Relaxed crystal structures

AlTaO4 (C2/m), relaxed in HSEsol:
{"group": "C2/m", "cell": {"a": 12.059, "b": 3.761, "c": 6.405, "beta": 107.68}, "sites": [["Ta", "4i", 0.1061, 0, 0.7322], ["Al", "4i", 0.2008, 0, 0.3207], ["O", "4i", 0.1413, 0, 0.0255], ["O", "4i", 0.262, 0, 0.6421], ["O", "4i", 0.0576, 0, 0.3659], ["O", "4i", 0.3582, 0, 0.2975]]}

TaNbO4 (I41), relaxed in r2SCAN:
{"group": "I4_1", "cell": {"a": 13.618, "c": 6.085}, "sites": [["Ta", "8b", 0.1111, 0.3629, 0.475], ["Ta", "8b", 0.1293, 0.3931, -0.0088], ["Nb", "8b", 0.8891, 0.1337, 0.5199], ["Nb", "8b", 0.8769, 0.131, 0.951], ["O", "8b", 0.99, 0.3886, 0.9784], ["O", "8b", 0.9752, 0.3801, 0.4861], ["O", "8b", 0.2789, 0.3753, -0.0095], ["O", "8b", 0.2786, 0.3685, 0.474], ["O", "8b", 0.0276, 0.1309, 0.0196], ["O", "8b", 0.0354, 0.1417, 0.4563], ["O", "8b", 0.7354, 0.1212, -0.024], ["O", "8b", 0.7466, 0.1219, 0.4866]]}

BaTa4O6 (P4/mmm), relaxed in r2SCAN:
{"group": "P4/mmm", "cell": {"a": 4.182, "c": 8.185}, "sites": [["Ba", "1a", 0, 0, 0], ["Ta", "2e", 0, 0.5, 0.5], ["Ta", "2h", 0.5, 0.5, 0.2553], ["O", "1b", 0, 0, 0.5], ["O", "1c", 0.5, 0.5, 0], ["O", "4i", 0, 0.5, 0.2411]]}
